Relaxed surfaces of Hf3Ni4As4 (Immm)

Miller indices refer to the conventional cell with roughly a = 13.0 Å, b = 6.7 Å, c = 3.9 Å. A slab's termination, or an adsorbate's site, needn't be the most stable one. Unless it was free, the lattice is the bulk crystal's, which may come from another functional.

A (110) slab (8 As, 6 Hf and 8 Ni atoms), relaxed in r2SCAN:
22
Lattice="3.7376 0 0 1.8688 7.2098 0 0 0 25.6989" pbc="T T F"
As 3.738 4.503 7.787
Hf 1.869 2.577 7.876
As 3.738 0.723 8.071
Ni 3.738 6.728 8.225
Hf 1.869 5.444 9.642
Ni 3.738 3.001 9.732
Ni 1.869 1.18 10.058
As 1.869 3.214 11.184
As 3.738 6.524 11.446
Hf 3.738 1.38 12.129
Ni 3.738 4.308 12.144
Ni 1.869 2.901 13.555
Hf 1.869 5.83 13.57
As 1.869 0.686 14.253
As 3.738 3.996 14.515
Ni 3.738 6.03 15.641
Ni 1.869 4.209 15.967
Hf 3.738 1.766 16.057
Ni 1.869 0.482 17.474
As 1.869 6.486 17.628
Hf 3.738 4.633 17.823
As 1.869 2.706 17.912

A (121) slab (20 As, 15 Hf and 20 Ni atoms), relaxed in r2SCAN:
55
Lattice="7.4481 0 0 -2.3374 8.8289 0 0 0 26.3838" pbc="T T F"
As 0.138 5.819 7.563
As 1.205 1.87 7.749
As 4.051 6.983 7.784
As 4.768 3.255 7.931
Ni -0.337 3.524 7.904
Hf 6.02 0.859 8.239
Hf 2.371 4.409 8.316
Ni 1.86 7.226 8.32
Hf -1.014 8.032 8.625
Ni 3.316 1.577 8.761
Ni 5.502 5.415 8.882
Ni 0.384 6.06 10.08
As 1.191 8.435 10.106
Hf -0.474 3.354 10.358
Ni 4.273 3.65 10.368
As -0.114 0.602 10.561
Ni 5.107 1.273 10.647
Hf 3.548 7.034 10.56
As 2.115 4.675 10.894
Hf 2.266 1.894 11.107
As 5.727 5.582 11.198
Ni -0.896 7.884 11.37
Ni 1.39 8.745 12.45
As 4.449 2.219 12.678
Hf 0.543 5.991 12.909
As 0.696 3.167 13.113
Ni 5.986 4.025 13.064
Hf 6.768 0.829 13.192
Ni 5.213 6.462 13.319
As 3.055 7.319 13.271
Hf 3.208 4.495 13.475
As -0.697 8.268 13.706
Ni 2.361 1.741 13.934
Ni 4.648 2.602 15.014
As 5.472 4.905 15.185
Hf 1.485 8.593 15.277
As 1.636 5.812 15.49
Ni 0.981 0.385 15.737
As 6.202 1.055 15.822
Hf 0.203 3.452 15.824
Ni -0.522 6.837 16.016
Hf 4.225 7.133 16.025
As 2.56 2.051 16.278
Ni 3.367 4.426 16.304
Ni 5.697 5.071 17.501
Ni 2.773 0.08 17.623
Hf 4.765 2.454 17.759
Hf 0.069 0.799 18.145
Ni 1.891 3.26 18.064
Hf 1.38 6.077 18.068
Ni 4.088 6.962 18.48
As -1.017 7.231 18.453
As -0.3 3.504 18.599
As 2.546 8.617 18.635
As 3.613 4.668 18.821
